Relaxed surfaces of Hf2GaAl (C2/m)

Miller indices refer to the conventional cell with roughly a = 20.7 Å, b = 3.8 Å, c = 7.7 Å, beta = 100.7°. A slab's termination, or an adsorbate's site, needn't be the most stable one. Unless it was free, the lattice is the bulk crystal's, which may come from another functional.

A (100) slab (8 Al, 8 Ga and 16 Hf atoms), relaxed in r2SCAN with the first 16 atoms held:
32
Lattice="3.8392 0 0 0 7.7139 0 0 0 33.25" pbc="T T F"
Hf 1.92 0.918 12.61
Hf 1.92 4.828 12.589
Al 0 2.88 13.278
Ga 0 6.723 13.281
Ga 1.92 2.879 14.881
Al 1.92 6.722 14.884
Hf 0 0.97 15.552
Hf 0 4.774 15.573
Hf 1.92 2.904 17.677
Hf 1.92 6.694 17.695
Al 0 0.95 18.365
Ga 0 4.792 18.368
Ga 0 2.868 19.971
Al 0 6.711 19.974
Hf 1.92 0.967 20.644
Hf 1.92 4.756 20.662
Hf 0 0.915 7.763
Hf 0 4.864 7.768
Al 1.92 2.891 8.071
Ga 1.92 6.745 8.087
Al 1.92 0.952 9.826
Ga 1.92 4.807 9.836
Hf 0 2.9 10.427
Hf 0 6.718 10.449
Hf 0 2.893 22.812
Hf 0 6.675 22.82
Al 1.92 0.931 23.404
Ga 1.92 4.78 23.445
Ga 0 0.931 25.132
Al 0 4.782 25.208
Hf 1.92 2.816 25.489
Hf 1.92 6.753 25.478

A (31-2) slab (16 Al, 16 Ga and 32 Hf atoms), relaxed in r2SCAN:
64
Lattice="10.8841 0 0 -5.439 10.532 0 0 0 23.7992" pbc="T T F"
Al -0.607 3.256 7.33
Al 5.998 8.514 7.333
Ga 4.831 3.217 7.36
Ga 0.552 8.499 7.37
Hf 2.04 2.593 7.92
Hf 7.428 2.645 7.909
Hf -2.047 7.887 7.921
Hf 3.347 7.881 7.925
Ga -2.094 5.112 8.202
Al 3.342 5.096 8.166
Ga -3.377 10.371 8.164
Al 2.048 10.375 8.183
Hf 4.76 0.608 8.338
Hf 10.248 0.592 8.379
Hf 0.592 5.877 8.359
Hf 6.076 5.857 8.361
Hf -0.633 3.309 10.237
Hf 4.781 3.299 10.194
Ga 2.087 4.015 10.208
Al 7.521 4.028 10.224
Hf 0.601 8.568 10.206
Hf 6.085 8.567 10.233
Ga -2.11 9.274 10.216
Al 3.329 9.294 10.242
Hf 1.932 1.234 10.711
Hf -1.983 6.519 10.738
Hf 7.408 1.271 10.761
Hf 3.483 6.51 10.753
Al 4.678 0.625 11.121
Ga 10.145 0.64 11.122
Al 0.724 5.887 11.129
Ga 6.179 5.916 11.113
Ga -0.734 4.616 12.686
Al 4.722 4.645 12.671
Ga -4.7 9.892 12.678
Al 0.767 9.907 12.678
Hf 1.962 4.022 13.046
Hf -1.963 9.261 13.039
Hf 7.428 4.013 13.061
Hf 3.513 9.298 13.088
Al 2.116 1.238 13.557
Ga 7.555 1.258 13.583
Hf -0.64 1.965 13.566
Hf 4.844 1.964 13.593
Al -2.076 6.504 13.575
Ga 3.358 6.516 13.591
Hf 0.664 7.233 13.605
Hf 6.078 7.223 13.562
Hf -0.631 4.675 15.438
Hf 4.853 4.655 15.441
Hf -4.803 9.94 15.421
Hf 0.685 9.924 15.461
Al 3.397 0.157 15.616
Ga 8.822 0.161 15.635
Al 2.103 5.436 15.634
Ga 7.539 5.42 15.597
Hf 7.492 2.645 15.878
Hf 2.098 2.651 15.874
Hf -1.983 7.887 15.89
Hf 3.405 7.938 15.879
Ga 4.893 2.033 16.429
Ga 0.614 7.315 16.44
Al -0.553 2.018 16.467
Al 6.052 7.276 16.469

A (112) slab (16 Al, 16 Ga and 32 Hf atoms), relaxed in r2SCAN:
64
Lattice="10.5369 0 0 0.0228 10.8841 0 0 0 23.798" pbc="T T F"
Al 0.27 8.965 7.33
Al 5.541 10.104 7.327
Ga 0.3 3.47 7.364
Ga 5.564 4.638 7.376
Hf 0.921 0.724 7.899
Hf 6.182 2.047 7.894
Hf 0.877 6.067 7.931
Hf 6.16 7.447 7.936
Ga 3.683 0.713 8.202
Ga 8.953 1.985 8.187
Al 3.673 6.146 8.163
Al 8.943 7.439 8.199
Hf 2.921 3.418 8.334
Hf 8.196 4.679 8.354
Hf 2.93 8.906 8.38
Hf 8.195 10.172 8.369
Al 10.034 0.733 10.223
Al 4.773 1.986 10.207
Hf 0.238 3.455 10.193
Hf 5.509 4.724 10.196
Ga 10.039 6.156 10.219
Ga 4.757 7.398 10.224
Hf 0.196 8.849 10.242
Hf 5.464 10.123 10.247
Hf 2.283 0.598 10.736
Hf 7.536 2.118 10.716
Hf 2.255 6.02 10.754
Hf 7.531 7.517 10.769
Ga 2.886 3.333 11.089
Ga 8.16 4.791 11.103
Al 2.886 8.764 11.144
Al 8.153 10.243 11.147
Al 9.423 3.307 12.651
Al 4.154 4.785 12.654
Ga 9.416 8.759 12.695
Ga 4.153 10.216 12.709
Hf 10.046 6.033 13.029
Hf 4.784 7.53 13.044
Hf 10.018 0.548 13.082
Hf 4.734 2.067 13.062
Al 2.244 0.68 13.591
Al 7.52 1.933 13.575
Hf 1.576 3.427 13.551
Hf 6.844 4.701 13.556
Ga 2.283 6.152 13.574
Ga 7.538 7.394 13.579
Hf 1.531 8.826 13.602
Hf 6.802 10.095 13.605
Hf 9.381 3.378 15.429
Hf 4.11 4.644 15.418
Hf 9.381 8.871 15.444
Hf 4.118 10.132 15.464
Ga 8.601 0.681 15.611
Ga 3.334 1.953 15.596
Al 8.634 6.111 15.599
Al 3.366 7.404 15.635
Hf 0.835 0.619 15.904
Hf 6.096 1.942 15.899
Hf 0.88 6.102 15.862
Hf 6.163 7.483 15.867
Ga 1.476 8.911 16.422
Ga 6.739 10.08 16.434
Al 1.498 3.446 16.471
Al 6.77 4.585 16.468

A (11-2) slab (16 Al, 16 Ga and 32 Hf atoms), relaxed in r2SCAN:
64
Lattice="10.5369 0 0 2.8205 10.5123 0 0 0 24.5674" pbc="T T F"
Al 11.099 4.886 7.342
Al 8.228 8.272 7.338
Ga 6.859 2.976 7.408
Ga 12.477 10.159 7.399
Hf 6.994 0.244 7.72
Hf 9.536 2.393 7.753
Hf 8.405 5.456 7.776
Hf 10.915 7.689 7.764
Ga 1.685 3 8.595
Al 5.708 4.881 8.598
Al 3.07 8.272 8.627
Ga 7.13 10.135 8.64
Hf 1.559 0.243 8.999
Hf 4.427 2.39 8.988
Hf 2.92 5.451 9.055
Hf 5.863 7.695 9.06
Hf 7.582 2.874 10.156
Hf 10.338 5.002 10.185
Hf 8.944 8.091 10.196
Hf 11.783 10.299 10.153
Al 6.193 0.406 10.317
Ga 10.317 2.219 10.326
Ga 7.581 5.635 10.342
Al 11.726 7.49 10.363
Hf 2.329 2.982 11.414
Hf 5.021 4.904 11.47
Hf 3.762 8.19 11.498
Hf 6.466 10.159 11.457
Ga 4.976 2.119 11.646
Al 0.963 0.506 11.687
Ga 2.369 5.74 11.691
Al 6.431 7.361 11.718
Al 6.903 3.106 12.85
Ga 10.966 4.726 12.876
Ga 8.359 8.347 12.921
Al 12.371 9.961 12.88
Hf 6.868 0.307 13.11
Hf 9.573 2.276 13.069
Hf 8.313 5.562 13.097
Hf 11.005 7.484 13.153
Al 1.609 2.976 14.204
Ga 5.754 4.832 14.225
Ga 3.018 8.248 14.242
Al 7.142 10.06 14.251
Hf 1.552 0.167 14.414
Hf 4.391 2.376 14.371
Hf 2.997 5.465 14.382
Hf 5.752 7.593 14.412
Hf 7.472 2.771 15.508
Hf 10.415 5.015 15.513
Hf 8.908 8.076 15.579
Hf 11.776 10.223 15.568
Ga 6.204 0.332 15.928
Al 10.265 2.195 15.941
Al 7.627 5.585 15.97
Ga 11.649 7.467 15.972
Hf 2.42 2.777 16.803
Hf 4.93 5.011 16.792
Hf 3.799 8.074 16.814
Hf 6.341 10.222 16.847
Ga 0.857 0.307 17.168
Al 5.106 2.194 17.229
Al 2.236 5.58 17.225
Ga 6.475 7.491 17.16
